Relaxed structures from a DFT study of these cases:
- an O vacancy with added NH near the interface of amorphous HfO2 on amorphous In2O3
- an O vacancy near the interface of amorphous HfO2 on amorphous In2O3

They can include metastable forms and reference structures, such as a clean host or a free molecule. Learned potentials proposed many of the starting structures, and made any amorphous part.

A periodic cell (HHf40In52NO157, charge +2), relaxed in HSE06:
251
Lattice="11 0 0 0 11 0 0 0 26.2338" pbc="T T T"
O 10.882 9.459 0.001
Hf 5.407 5.572 0.193
Hf 7.689 8.118 0.215
O 9.499 7.143 0.294
O 5.802 9.498 0.262
O 10.907 4.524 0.384
O 3.712 6.526 0.45
O 1.001 0.829 0.562
In 9.801 0.192 0.675
In 1.675 5.672 0.721
O 7.701 0.836 0.771
O 2.635 3.675 0.918
O 2.75 9.737 1.105
In 5.67 0.378 1.382
In 0.696 2.862 1.362
In 4.234 8.324 1.382
O 6.309 7.211 1.526
O 3.736 1.323 1.573
O 8.625 9.326 1.661
O 9.854 1.957 1.93
In 10.695 8.338 1.898
In 7.894 2.857 2.012
O 5.457 4.678 1.98
O 1.487 7.288 2.103
In 2.073 0.176 2.457
O 6.062 2.064 2.621
In 4.17 3.114 2.65
O 0.934 4.769 2.832
O 0.177 10.164 3.042
O 8.133 4.714 3.096
O 5.567 10.251 3.229
O 1.288 1.976 3.266
In 7.438 9.334 3.32
In 6.279 6.055 3.358
O 4.232 7.542 3.387
In 10.082 5.348 3.555
O 10.018 7.425 3.697
In 2.331 6.493 3.789
In 10.224 1.536 3.987
O 8.19 2.07 4.094
O 3.445 4.558 4.097
O 7.148 7.636 4.336
O 2.614 10.614 4.516
In 6.267 1.024 4.592
O 4.293 2.073 4.629
In 1.564 3.623 4.589
O 10.402 3.518 4.829
In 4.174 9.108 4.841
O 7.834 10.526 4.942
In 0.727 9.624 5.015
O 2.196 8.095 5.246
In 8.037 3.802 5.26
O 6.257 5.137 5.328
O 1.279 5.612 5.51
In 8.871 7.561 5.531
O 10.665 0.507 5.708
O 9.153 5.54 5.662
In 4.708 3.777 5.799
In 3.164 0.93 6.139
O 5.023 10.741 6.131
O 6.621 2.512 6.212
O 1.784 2.585 6.386
O 10.272 8.909 6.393
O 4.563 7.992 6.639
In 8.95 10.578 6.663
In 10.755 4.86 6.823
In 2.581 6.775 6.924
O 7.549 7.891 7.106
O 4.099 5.273 7.179
In 5.937 6.405 7.176
O 4.169 2.408 7.461
In 0.322 1.633 7.581
O 9.847 3.176 7.702
O 1.857 10.975 7.663
In 6.001 1.509 7.936
In 5.642 9.455 7.86
O 1.483 5.055 8.1
O 7.364 10.848 8.053
O 10.083 0.131 8.402
O 1.51 7.744 8.392
In 2.928 3.687 8.538
O 9.803 6.007 8.469
O 7.173 5.216 8.602
In 0.424 9.458 8.582
O 4.685 0.025 9.02
In 8.181 7.284 9.023
O 5.939 7.782 9.073
O 1.526 2.211 9.4
In 9.036 4.051 9.425
In 0.597 6.23 9.542
O 9.634 8.818 9.619
In 2.701 0.423 9.665
O 6.463 2.345 9.749
In 8.613 10.884 9.999
O 4.039 4.368 10.084
In 6.064 4.395 10.179
O 1.436 9.977 10.439
O 10.715 4.6 10.572
O 9.43 1.887 10.658
O 6.692 10.056 10.836
In 5.551 0.837 10.966
O 7.95 7.366 11.127
In 5.7 8.017 11.139
In 0.422 2.733 11.186
O 7.934 4.292 11.276
O 3.616 7.426 11.263
O 3.584 1.161 11.442
O 0.619 7.105 11.401
O 5.799 5.892 11.672
In 9.784 8.236 11.716
In 3.731 5.403 11.932
In 2.065 8.607 11.875
O 9.088 10.227 12.003
O 1.96 4.243 12.059
In 8.357 2.585 12.429
O 6.835 1.17 12.523
In 0.212 5.388 12.74
In 7.702 5.928 12.662
O 0.96 1.464 12.839
O 10.295 3.555 13.035
In 2.999 2.391 13.107
O 4.612 3.666 13.074
O 5.864 8.671 13.161
In 7.245 10.232 13.184
O 9.569 6.756 13.284
O 0.248 9.004 13.265
In 10.493 10.938 13.31
O 3.155 9.1 13.575
O 9.234 1.451 14.055
O 4.035 6.084 14.102
O 7.277 3.469 14.195
O 6.792 6.039 14.512
O 1.653 3.688 14.61
O 0.836 6.364 14.551
O 3.567 1.085 14.743
Hf 0.108 2.525 14.704
Hf 5.488 4.356 14.721
Hf 4.561 8.09 14.688
O 8.78 9.218 14.683
In 2.263 10.407 14.869
Hf 10.512 7.945 15.028
O 6.832 0.273 15.166
O 0.45 0.404 15.186
Hf 2.457 5.508 15.411
Hf 7.917 2.149 15.612
O 9.714 3.529 15.732
O 6.221 8.404 15.832
O 1.205 8.771 15.792
O 3.763 3.94 15.851
O 3.863 9.735 16.141
Hf 4.925 0.581 16.246
O 9.303 6.484 16.221
O 3.326 7.195 16.211
O 5.93 2.536 16.304
Hf 7.221 6.805 16.387
Hf 8.02 9.984 16.46
O 9.033 0.764 16.64
O 5.782 5.374 16.663
O 0.889 2.163 16.849
O 10.062 9.416 16.939
Hf 10.944 0.414 17.293
Hf 2.651 3.05 17.334
Hf 9.424 4.705 17.288
O 1.817 4.973 17.316
O 8.077 3.187 17.5
Hf 2.332 8.457 17.47
O 6.224 10.612 17.516
O 3.622 1.144 17.741
O 7.864 8.3 17.768
Hf 6.282 3.965 17.948
O 1.566 10.417 18.04
H 3.602 6.147 18.055
O 7.694 5.581 18.215
O 0.633 7.446 18.153
O 4.379 3.537 18.433
O 3.142 6.729 18.67
O 10.649 4.477 18.799
Hf 9.906 8.52 18.806
O 8.489 10.325 18.828
O 10.504 1.302 19.154
Hf 6.594 9.564 19.152
Hf 1.258 5.77 19.327
O 2.048 3.178 19.403
O 5.827 7.72 19.437
O 3.165 8.982 19.398
Hf 3.038 10.982 19.48
O 9.082 7.08 19.902
O 5.029 10.638 19.931
O 6.175 4.356 20.027
Hf 0.166 2.949 20.191
Hf 7.172 6.3 20.209
O 10.475 9.73 20.284
Hf 9.02 0.481 20.429
Hf 4.091 3.49 20.376
N 3.104 5.432 20.547
O 7.233 1.665 20.59
Hf 4.006 7.367 20.57
O 0.579 7.293 20.665
O 3.646 1.539 20.815
O 7.227 10.134 21.066
O 0.339 4.817 21.165
O 1.879 10.689 21.222
O 9.524 2.411 21.308
O 8.443 5.045 21.306
Hf 5.678 0.669 21.574
O 5.518 6.508 21.589
Hf 0.886 8.977 21.742
Hf 7.455 3.379 21.798
O 3.098 4.661 21.806
Hf 9.899 6.466 21.842
O 1.024 2.386 22.002
O 7.827 7.525 21.966
O 5.37 2.786 22.062
O 2.836 7.916 22.118
O 9.352 0.034 22.369
O 10.04 8.438 22.646
O 4.253 10.841 22.735
Hf 2.488 1.005 22.8
Hf 8.053 9.469 22.884
Hf 1.25 4.366 23.055
O 6.505 4.661 23.212
O 0.543 6.334 23.244
Hf 10.212 1.684 23.303
Hf 6.635 6.68 23.42
O 6.775 0.216 23.489
O 8.198 2.626 23.478
Hf 4.48 4.349 23.559
O 2.994 2.821 23.68
O 6.2 8.717 23.687
O 0.833 0.526 23.847
O 1.175 8.933 23.85
O 9.091 6.229 23.881
O 10.693 3.58 24.004
O 4.696 6.331 24.131
Hf 2.665 7.258 24.122
O 2.579 5.181 24.331
Hf 5.052 10.237 24.541
Hf 10.464 7.804 24.704
O 3.149 0.453 24.847
O 8.587 8.944 24.801
O 9.36 1.016 25.034
O 3.512 8.909 24.962
Hf 7.444 1.702 25.118
In 9.342 4.706 25.304
O 4.95 3.846 25.437
O 6.969 6.45 25.459
Hf 1.748 10.143 25.529
O 5.49 1.099 25.552
O 1.222 7.199 25.601
In 3.543 2.25 25.843
O 7.874 3.486 26.158

A periodic cell (HHf40In52NO157, charge +2), relaxed in HSE06:
251
Lattice="11 0 0 0 11 0 0 0 26.2338" pbc="T T T"
O 10.857 9.456 0.002
Hf 7.71 8.08 0.222
Hf 5.585 5.433 0.312
O 9.513 7.122 0.285
O 5.784 9.427 0.289
O 10.983 4.508 0.372
In 1.802 5.615 0.51
O 3.885 6.391 0.477
O 1.01 0.807 0.591
In 9.808 0.195 0.677
O 7.698 0.85 0.77
O 2.684 3.627 1.001
O 2.729 9.653 1.116
In 4.222 8.245 1.323
In 5.686 0.316 1.405
In 0.716 2.869 1.427
O 3.746 1.245 1.61
O 6.489 7.079 1.563
O 8.633 9.329 1.649
In 10.746 8.268 1.865
O 9.86 1.95 1.952
In 7.886 2.831 2.045
O 1.516 7.139 2.018
O 5.554 4.578 2.102
In 2.07 0.13 2.455
O 6.068 1.99 2.649
In 4.176 3.051 2.686
O 0.906 4.664 2.892
O 0.218 10.076 3.032
O 8.167 4.671 3.152
O 1.29 1.915 3.316
O 4.273 7.492 3.337
In 7.484 9.295 3.324
O 5.6 10.202 3.267
In 6.329 6.028 3.421
In 10.103 5.331 3.591
In 2.356 6.414 3.732
O 10.037 7.414 3.692
In 10.228 1.514 4.01
O 8.197 2.026 4.114
O 3.454 4.52 4.122
O 7.16 7.632 4.388
O 2.642 10.572 4.528
In 6.288 0.981 4.611
In 1.565 3.582 4.623
O 4.305 2.045 4.657
In 4.206 9.069 4.793
O 10.389 3.467 4.917
In 0.754 9.569 5.001
O 7.868 10.484 4.956
O 2.226 8.034 5.183
In 8.076 3.763 5.29
O 6.285 5.114 5.378
O 1.278 5.586 5.511
In 8.9 7.553 5.549
O 10.691 0.467 5.712
O 9.169 5.535 5.675
In 4.727 3.755 5.816
In 3.179 0.898 6.144
O 5.054 10.734 6.145
O 6.639 2.49 6.224
O 1.807 2.565 6.419
O 10.314 8.883 6.416
O 4.578 7.978 6.606
In 8.974 10.552 6.67
In 10.762 4.836 6.832
In 2.583 6.751 6.89
O 7.565 7.902 7.117
O 4.104 5.259 7.189
In 5.946 6.401 7.169
O 4.181 2.391 7.479
In 0.325 1.623 7.577
O 9.843 3.163 7.729
O 1.873 10.959 7.668
In 5.654 9.445 7.83
In 6.013 1.493 7.94
O 1.482 5.037 8.11
O 7.386 10.839 8.073
O 10.1 0.121 8.405
O 1.533 7.731 8.378
In 2.936 3.679 8.537
O 9.804 6.008 8.47
O 7.174 5.223 8.615
In 0.436 9.441 8.565
O 4.698 0.008 9.029
In 8.184 7.283 9.025
O 5.932 7.784 9.059
O 1.523 2.205 9.402
In 9.02 4.066 9.423
In 0.602 6.231 9.532
O 9.638 8.816 9.617
In 2.706 0.419 9.651
O 6.466 2.354 9.748
In 8.623 10.891 9.983
O 4.03 4.365 10.101
In 6.052 4.406 10.181
O 1.428 9.983 10.428
O 10.698 4.613 10.577
O 9.423 1.893 10.658
O 6.687 10.058 10.869
In 5.549 0.843 10.951
O 7.93 7.373 11.129
In 5.699 8.031 11.114
In 0.41 2.739 11.166
O 7.918 4.314 11.28
O 3.614 7.447 11.26
O 3.583 1.181 11.425
O 0.604 7.114 11.392
O 5.777 5.912 11.68
In 9.764 8.246 11.707
In 3.71 5.433 11.933
In 2.048 8.616 11.856
O 1.945 4.26 12.04
O 9.086 10.246 11.986
In 8.347 2.604 12.413
O 6.811 1.207 12.521
In 0.175 5.399 12.709
In 7.668 5.938 12.68
O 0.952 1.479 12.831
O 10.276 3.565 13.031
In 2.991 2.412 13.064
O 4.568 3.735 13.115
O 5.87 8.692 13.154
In 7.249 10.271 13.163
O 9.535 6.777 13.285
O 0.227 9.015 13.257
In 10.483 10.955 13.295
O 3.153 9.145 13.53
O 9.216 1.468 14.042
O 3.929 6.181 14.142
O 7.267 3.525 14.183
O 6.721 6.078 14.522
O 0.786 6.386 14.525
O 1.618 3.722 14.563
Hf 4.592 8.146 14.612
O 3.565 1.117 14.697
Hf 0.082 2.531 14.694
O 8.758 9.246 14.661
Hf 5.466 4.365 14.763
In 2.254 10.452 14.818
Hf 10.48 7.968 15.012
O 6.812 0.303 15.146
O 0.433 0.411 15.175
Hf 2.355 5.454 15.377
Hf 7.885 2.185 15.591
O 9.692 3.529 15.729
O 1.265 8.74 15.728
O 6.197 8.436 15.831
O 3.71 3.977 15.883
O 3.851 9.749 16.07
Hf 4.9 0.61 16.218
O 5.884 2.593 16.244
O 9.27 6.499 16.198
Hf 7.198 6.841 16.403
O 3.437 7.152 16.404
Hf 8.012 10.024 16.442
O 9.011 0.807 16.619
O 5.724 5.429 16.688
O 0.891 2.183 16.82
O 10.077 9.454 16.901
H 3.99 6.659 17.036
O 1.677 4.991 17.246
Hf 10.904 0.477 17.305
Hf 9.385 4.718 17.279
Hf 2.627 3.099 17.395
O 8.012 3.218 17.475
Hf 2.231 8.569 17.476
O 6.212 10.669 17.5
O 3.58 1.149 17.705
O 7.879 8.352 17.731
Hf 6.231 4.006 17.974
O 1.523 10.451 18.036
O 0.607 7.515 18.093
O 7.67 5.615 18.207
O 4.371 3.484 18.463
O 10.58 4.497 18.805
O 3.185 6.522 18.767
Hf 9.875 8.58 18.812
O 8.497 10.371 18.805
O 10.476 1.367 19.148
Hf 6.593 9.62 19.14
Hf 1.182 5.837 19.267
O 3.217 9.04 19.254
O 2.013 3.227 19.406
O 5.852 7.777 19.354
Hf 3.062 0.057 19.479
O 9.03 7.165 19.908
O 6.144 4.4 20.04
N 3.131 5.677 20.006
O 5.024 10.665 19.95
Hf 0.145 3 20.224
Hf 7.151 6.339 20.219
O 10.456 9.802 20.274
Hf 4.048 3.606 20.44
Hf 9.008 0.517 20.451
Hf 3.994 7.481 20.483
O 7.234 1.706 20.609
O 0.505 7.361 20.587
O 3.666 1.601 20.8
O 7.244 10.16 21.055
O 0.326 4.862 21.162
O 1.889 10.72 21.185
O 9.527 2.424 21.346
O 8.45 5.062 21.272
O 5.494 6.601 21.486
Hf 5.671 0.724 21.595
Hf 0.861 9.024 21.718
Hf 7.443 3.423 21.827
Hf 9.902 6.48 21.841
O 1.049 2.41 22.005
O 3.144 4.473 22.006
O 7.809 7.5 22.021
O 2.788 8.019 22.003
O 5.38 2.787 22.112
O 9.339 0.053 22.387
O 10.022 8.45 22.628
O 4.242 10.879 22.742
Hf 2.471 1.02 22.835
Hf 8.046 9.479 22.887
Hf 1.312 4.388 23.04
O 0.69 6.415 23.148
O 6.45 4.728 23.17
Hf 10.214 1.71 23.326
Hf 6.441 6.753 23.373
O 6.768 0.264 23.504
O 8.188 2.702 23.522
Hf 4.438 4.306 23.597
O 6.153 8.785 23.632
O 0.815 0.545 23.847
O 1.157 8.985 23.803
O 2.984 2.737 23.864
O 9.285 6.205 23.908
O 4.521 6.359 23.9
O 10.727 3.589 23.989
Hf 2.606 7.26 23.989
O 2.489 5.168 24.501
Hf 5.008 10.245 24.546
Hf 10.465 7.822 24.687
O 8.575 8.934 24.79
O 3.137 0.374 24.884
O 3.503 8.853 24.93
O 9.344 1.062 25.054
Hf 7.418 1.72 25.128
In 9.399 4.67 25.314
O 6.888 6.502 25.378
O 4.981 3.816 25.493
Hf 1.75 10.064 25.548
O 5.479 1.063 25.589
O 1.256 7.296 25.58
In 3.533 2.192 25.894
O 7.836 3.556 26.202

A periodic cell (HHf40In52NO157, charge +1, net moment 1 μB), relaxed in HSE06:
251
Lattice="11 0 0 0 11 0 0 0 26.2338" pbc="T T T"
O 10.864 9.478 0.026
O 9.523 7.158 0.314
Hf 7.725 8.095 0.267
O 5.782 9.447 0.293
O 0.008 4.511 0.384
Hf 5.546 5.508 0.357
O 3.846 6.45 0.532
O 1.028 0.83 0.583
In 1.772 5.672 0.638
In 9.823 0.223 0.651
O 7.731 0.833 0.735
O 2.719 3.664 0.99
O 2.742 9.7 1.114
In 5.73 0.341 1.409
In 0.762 2.88 1.418
In 4.229 8.298 1.401
O 3.786 1.281 1.609
O 6.481 7.122 1.623
O 8.633 9.323 1.71
O 9.89 1.957 1.923
In 10.717 8.326 1.932
In 7.942 2.869 2.051
O 5.576 4.609 2.122
O 1.502 7.245 2.083
In 2.106 0.16 2.465
O 6.123 2.021 2.628
In 4.204 3.075 2.706
O 1.004 4.756 2.879
O 8.304 4.756 2.918
O 0.213 10.159 3.072
O 1.351 1.96 3.291
O 5.634 10.226 3.263
In 6.59 5.908 3.437
O 4.189 7.601 3.381
In 7.468 9.239 3.383
In 10.156 5.328 3.616
In 2.35 6.477 3.802
O 10.077 7.434 3.768
In 10.274 1.487 3.956
O 8.243 2.08 4.131
O 3.491 4.528 4.162
O 7.213 7.571 4.455
O 2.654 10.596 4.523
In 6.335 0.998 4.586
In 1.589 3.624 4.646
O 4.363 2.039 4.657
O 10.453 3.451 4.801
In 4.194 9.091 4.863
In 0.772 9.607 5.041
O 7.882 10.497 4.958
O 2.217 8.072 5.297
O 6.419 5.019 5.41
In 8.296 3.584 5.602
O 1.294 5.602 5.558
In 8.973 7.513 5.649
O 10.689 0.483 5.696
O 9.218 5.485 5.655
In 4.788 3.755 5.815
In 3.196 0.904 6.143
O 5.059 10.714 6.179
O 6.679 2.399 6.258
O 1.815 2.557 6.416
O 10.342 8.918 6.461
O 4.613 7.951 6.632
In 8.976 10.559 6.678
In 10.771 4.95 6.974
In 2.613 6.759 6.99
In 6.007 6.372 7.139
O 4.17 5.245 7.214
O 7.581 7.869 7.161
In 0.328 1.6 7.53
O 4.197 2.385 7.465
O 9.637 3.142 7.455
O 1.875 10.934 7.632
In 5.979 1.399 7.91
In 5.685 9.372 7.879
O 1.551 5.033 8.132
O 7.382 10.781 8.081
O 10.044 6.431 8.275
O 10.109 0.131 8.392
O 1.647 7.713 8.543
In 2.959 3.643 8.55
O 7.265 5.16 8.609
In 0.386 9.33 8.581
O 4.691 10.989 9.028
In 8.259 7.19 9.061
O 5.942 7.696 9.095
O 1.499 2.196 9.363
In 8.708 3.544 9.364
In 2.658 0.388 9.622
O 6.598 2.39 9.638
In 0.655 6.1 9.67
O 9.564 8.879 9.664
O 10.436 4.408 10.047
In 8.606 10.822 9.986
O 4.043 4.238 10.164
In 6.032 4.488 10.182
O 1.373 9.994 10.43
O 9.31 1.835 10.622
In 5.572 0.832 10.894
O 6.659 10.026 10.854
In 0.362 2.909 11.091
In 5.666 8.022 11.148
O 7.922 7.324 11.154
O 7.814 4.275 11.326
O 3.569 7.45 11.258
O 3.602 1.166 11.356
O 0.457 7.165 11.418
O 1.676 4.737 11.56
O 5.728 5.923 11.713
In 9.687 8.288 11.771
In 1.989 8.608 11.845
In 3.651 5.437 11.942
O 9.033 10.301 12.035
In 8.273 2.594 12.427
O 6.737 1.187 12.523
O 0.96 1.607 12.721
In 7.646 5.905 12.72
O 10.237 3.691 12.883
In 0.207 5.527 12.905
In 3.041 2.264 13.056
O 4.445 3.73 13.115
O 5.818 8.683 13.182
O 0.175 9.066 13.249
In 7.193 10.251 13.197
In 10.492 0.017 13.29
O 9.488 6.808 13.365
O 3.102 9.111 13.529
O 9.262 1.57 14.001
O 7.189 3.473 14.181
O 1.621 3.919 14.229
O 3.957 6.113 14.157
O 3.643 1.048 14.63
Hf 0.121 2.674 14.582
O 6.709 6.01 14.571
O 8.703 9.296 14.643
O 0.755 6.426 14.719
Hf 4.502 8.116 14.692
Hf 5.401 4.325 14.798
In 2.239 10.469 14.795
O 0.501 0.578 15.108
Hf 10.403 8.029 15.072
O 6.874 0.345 15.178
Hf 2.418 5.508 15.486
Hf 7.932 2.204 15.601
O 1.162 8.862 15.645
O 9.682 3.625 15.653
O 6.141 8.414 15.844
O 3.603 3.878 15.935
O 3.83 9.768 16.062
Hf 4.927 0.616 16.204
O 9.191 6.516 16.238
O 5.901 2.601 16.274
O 3.311 7.197 16.33
Hf 7.123 6.831 16.444
Hf 8.087 10.065 16.454
O 9.141 0.817 16.571
O 0.913 2.474 16.607
O 5.696 5.351 16.714
O 10.016 9.304 16.847
Hf 9.386 4.745 17.27
Hf 2.197 8.549 17.304
Hf 0.073 0.817 17.366
O 1.771 5.079 17.365
O 8.048 3.224 17.46
O 6.225 10.711 17.544
Hf 2.592 3.159 17.64
O 3.698 1.14 17.681
O 7.838 8.375 17.738
O 1.466 10.456 17.84
Hf 6.262 3.977 17.996
O 0.624 7.469 18.095
O 7.648 5.598 18.253
O 4.417 3.465 18.56
H 3.786 6.294 18.596
O 10.628 4.465 18.76
Hf 9.911 8.606 18.791
O 8.54 10.363 18.787
O 10.111 1.561 19.036
O 1.546 1.714 18.983
O 3.025 9.017 19.134
Hf 6.655 9.597 19.091
Hf 1.158 5.832 19.348
O 5.883 7.772 19.286
Hf 2.876 0.128 19.351
N 3.244 6.549 19.427
O 2.195 3.978 19.626
O 9.009 7.222 19.912
Hf 0.26 2.931 20.135
O 6.137 4.427 20.114
O 10.517 9.87 20.246
O 4.907 10.22 20.187
Hf 7.13 6.373 20.256
Hf 8.993 0.55 20.427
Hf 4.168 3.532 20.546
O 7.213 1.721 20.607
O 0.483 7.39 20.628
Hf 4.198 8.113 20.609
O 3.832 1.552 20.674
O 7.28 10.18 21.032
O 0.292 4.879 21.159
O 1.933 10.731 21.222
O 9.627 2.423 21.344
O 8.461 5.079 21.264
O 5.467 6.81 21.497
Hf 5.697 0.64 21.6
Hf 0.846 9.061 21.733
Hf 7.451 3.444 21.822
O 3.26 4.647 21.933
Hf 9.901 6.494 21.851
O 1.167 2.442 21.952
O 2.788 8.085 22.034
O 7.83 7.508 22.055
O 5.403 2.756 22.177
O 9.358 0.07 22.384
O 10.02 8.478 22.652
Hf 2.484 1.032 22.849
O 4.249 10.916 22.783
Hf 8.08 9.508 22.893
Hf 1.358 4.413 22.979
O 6.43 4.805 23.091
O 0.714 6.434 23.137
Hf 10.236 1.739 23.296
Hf 6.436 6.813 23.407
O 6.788 0.292 23.477
O 8.223 2.756 23.513
Hf 4.44 4.376 23.619
O 6.137 8.846 23.592
O 0.833 0.573 23.84
O 3.025 2.788 23.812
O 1.138 9.002 23.842
O 9.312 6.213 23.936
O 10.801 3.604 23.963
O 4.539 6.424 23.966
Hf 2.592 7.276 24.009
O 2.526 5.187 24.448
Hf 5.008 10.266 24.583
Hf 10.467 7.836 24.718
O 8.552 8.944 24.806
O 3.143 0.432 24.909
O 3.49 8.903 24.926
O 9.367 1.076 25.018
Hf 7.448 1.744 25.116
In 9.448 4.646 25.297
O 6.876 6.539 25.412
O 5.019 3.881 25.507
O 5.506 1.097 25.585
O 1.248 7.268 25.597
Hf 1.756 10.11 25.562
In 3.583 2.247 25.889
O 7.899 3.527 26.175

A periodic cell (HHf40In52NO157), relaxed in HSE06:
251
Lattice="11 0 0 0 11 0 0 0 26.2338" pbc="T T T"
O 10.873 9.496 0.022
Hf 7.715 8.115 0.241
O 9.52 7.162 0.293
O 5.782 9.453 0.299
O 0.001 4.543 0.403
Hf 5.583 5.503 0.358
O 3.882 6.45 0.518
In 9.83 0.231 0.642
O 1.041 0.853 0.576
In 1.798 5.677 0.566
O 7.734 0.85 0.746
O 2.714 3.674 0.989
O 2.736 9.715 1.094
In 5.726 0.345 1.407
In 0.761 2.902 1.428
In 4.21 8.306 1.371
O 3.783 1.288 1.611
O 6.531 7.105 1.626
O 8.643 9.326 1.696
O 9.902 1.96 1.923
In 10.728 8.314 1.905
In 7.944 2.853 2.049
O 5.579 4.608 2.131
O 1.511 7.219 2.061
In 2.105 0.162 2.454
O 6.12 2.02 2.637
In 4.205 3.075 2.708
O 1.01 4.74 2.906
O 8.306 4.72 2.971
O 0.223 10.144 3.068
O 1.355 1.953 3.297
O 5.649 10.222 3.263
In 6.598 5.901 3.44
O 4.192 7.599 3.353
In 7.48 9.22 3.366
In 10.168 5.32 3.629
In 2.357 6.453 3.783
O 10.073 7.426 3.751
In 10.284 1.463 3.952
O 8.25 2.037 4.123
O 3.493 4.52 4.171
O 7.209 7.566 4.461
O 2.665 10.576 4.516
In 6.343 0.974 4.58
O 4.362 2.027 4.658
In 1.586 3.611 4.664
O 10.446 3.427 4.799
In 4.21 9.071 4.853
In 0.787 9.583 5.034
O 7.896 10.462 4.957
O 2.232 8.044 5.284
O 6.427 5.009 5.411
In 8.308 3.57 5.574
O 1.284 5.586 5.571
In 8.974 7.503 5.641
O 10.704 0.46 5.694
O 9.232 5.476 5.673
In 4.8 3.738 5.816
In 3.205 0.884 6.137
O 6.687 2.389 6.241
O 5.077 10.703 6.17
O 1.821 2.534 6.425
O 10.358 8.889 6.455
O 4.633 7.935 6.624
In 8.995 10.535 6.674
In 10.769 4.936 7.011
In 2.616 6.73 6.984
In 6.018 6.35 7.145
O 4.179 5.225 7.214
O 7.597 7.851 7.173
O 9.642 3.108 7.444
In 0.338 1.569 7.536
O 4.209 2.362 7.463
O 1.892 10.905 7.623
In 5.992 1.367 7.884
In 5.714 9.341 7.878
O 1.569 5.009 8.139
O 7.401 10.759 8.068
O 10.074 6.427 8.309
O 10.129 0.089 8.394
O 1.67 7.682 8.549
In 2.965 3.608 8.554
O 7.273 5.139 8.6
In 0.39 9.28 8.599
O 4.708 10.954 9.006
In 8.274 7.16 9.074
O 5.945 7.662 9.101
O 1.514 2.157 9.369
In 8.707 3.49 9.353
In 2.672 0.341 9.608
O 6.613 2.366 9.609
In 0.691 6.059 9.706
O 9.575 8.851 9.689
O 10.454 4.35 9.994
In 8.623 10.782 9.998
O 4.051 4.207 10.167
In 6.04 4.466 10.173
O 1.392 9.957 10.44
O 9.319 1.787 10.618
O 6.694 9.991 10.821
In 5.603 0.788 10.863
In 0.365 2.884 11.094
O 7.926 7.287 11.162
In 5.688 7.985 11.163
O 3.632 1.111 11.329
O 7.829 4.24 11.296
O 3.583 7.425 11.276
O 0.466 7.16 11.433
O 1.667 4.744 11.527
O 5.739 5.879 11.722
In 9.691 8.249 11.808
In 2.006 8.586 11.881
In 3.656 5.406 11.952
O 9.051 10.259 12.066
In 8.288 2.569 12.42
O 6.758 1.158 12.49
O 0.977 1.594 12.73
In 7.671 5.848 12.723
O 10.235 3.663 12.855
In 0.212 5.496 12.928
In 3.065 2.173 13.034
O 4.409 3.691 13.121
O 5.82 8.69 13.175
In 7.208 10.238 13.227
O 0.208 9.041 13.317
In 10.508 10.988 13.317
O 9.496 6.77 13.37
O 3.092 9.079 13.575
O 9.282 1.56 14.002
O 7.186 3.481 14.138
O 1.565 3.955 14.236
O 3.99 6.086 14.156
O 3.622 0.993 14.618
Hf 0.128 2.645 14.602
O 6.741 6.005 14.569
O 0.785 6.47 14.681
Hf 4.511 8.111 14.725
O 8.749 9.287 14.696
Hf 5.387 4.339 14.79
In 2.24 10.383 14.922
O 6.897 0.368 15.135
O 0.507 0.517 15.123
Hf 10.477 8.045 15.131
Hf 2.409 5.52 15.485
Hf 7.934 2.229 15.589
O 9.683 3.647 15.625
O 6.177 8.416 15.83
O 1.219 8.784 15.819
O 3.589 3.892 15.93
O 3.913 9.763 16.079
Hf 4.925 0.629 16.186
O 5.901 2.631 16.245
O 9.248 6.552 16.252
O 3.324 7.196 16.312
Hf 7.168 6.849 16.42
Hf 8.088 10.107 16.474
O 9.129 0.872 16.583
O 0.885 2.41 16.592
O 5.702 5.384 16.698
O 10.068 9.491 16.927
Hf 9.405 4.75 17.257
O 1.656 5.047 17.304
Hf 0.076 0.712 17.394
O 8.036 3.265 17.439
Hf 2.272 8.42 17.533
O 6.257 10.734 17.46
O 3.666 1.204 17.617
Hf 2.543 3.146 17.619
O 7.862 8.397 17.744
O 1.536 10.388 17.911
Hf 6.241 4.003 17.981
O 0.532 7.486 18.13
O 7.651 5.634 18.229
O 4.378 3.505 18.547
H 3.632 6.027 18.483
O 10.581 4.434 18.782
Hf 9.86 8.641 18.797
O 8.457 10.411 18.831
O 1.513 1.706 18.944
O 10.11 1.522 19.053
Hf 6.562 9.718 19.12
N 3.083 6.532 19.171
O 3.243 9.164 19.23
Hf 2.937 0.208 19.364
Hf 1.115 5.839 19.353
O 5.856 7.877 19.385
O 2.129 3.952 19.615
O 9.049 7.194 19.92
O 5.011 10.814 19.902
Hf 0.246 2.922 20.127
O 6.145 4.455 20.069
Hf 7.15 6.398 20.211
O 10.472 9.877 20.259
Hf 8.958 0.588 20.45
Hf 4.098 3.643 20.526
Hf 4.032 7.721 20.481
O 7.228 1.797 20.632
O 0.515 7.403 20.664
O 3.648 1.711 20.817
O 7.193 10.235 21.076
O 0.264 4.895 21.182
O 1.914 10.756 21.218
O 9.611 2.456 21.35
O 8.424 5.132 21.296
O 5.461 6.653 21.468
Hf 5.658 0.774 21.567
Hf 0.836 9.098 21.727
Hf 7.443 3.494 21.849
O 3.208 4.731 21.946
Hf 9.899 6.523 21.853
O 1.105 2.468 21.989
O 7.791 7.573 22.021
O 2.769 8.056 22.011
O 5.382 2.849 22.149
O 9.338 0.099 22.398
O 10.007 8.501 22.65
O 4.266 10.927 22.739
Hf 2.49 1.067 22.807
Hf 8.048 9.54 22.898
Hf 1.325 4.436 22.998
O 6.44 4.797 23.187
O 0.676 6.45 23.18
Hf 10.244 1.768 23.291
Hf 6.431 6.819 23.368
O 6.789 0.315 23.535
O 8.218 2.766 23.52
Hf 4.425 4.407 23.621
O 6.145 8.847 23.635
O 0.838 0.592 23.833
O 3.011 2.826 23.804
O 1.138 9.026 23.823
O 9.27 6.244 23.928
O 4.521 6.455 23.928
O 10.775 3.635 23.996
Hf 2.592 7.31 23.992
O 2.504 5.219 24.481
Hf 5.017 10.302 24.554
Hf 10.464 7.856 24.701
O 8.569 8.983 24.81
O 3.154 0.458 24.874
O 3.489 8.931 24.91
O 9.377 1.112 25.032
Hf 7.451 1.751 25.114
In 9.43 4.693 25.319
O 6.861 6.569 25.394
O 4.991 3.903 25.51
Hf 1.755 10.14 25.529
O 5.499 1.121 25.605
O 1.256 7.321 25.596
In 3.572 2.258 25.883
O 7.874 3.566 26.192
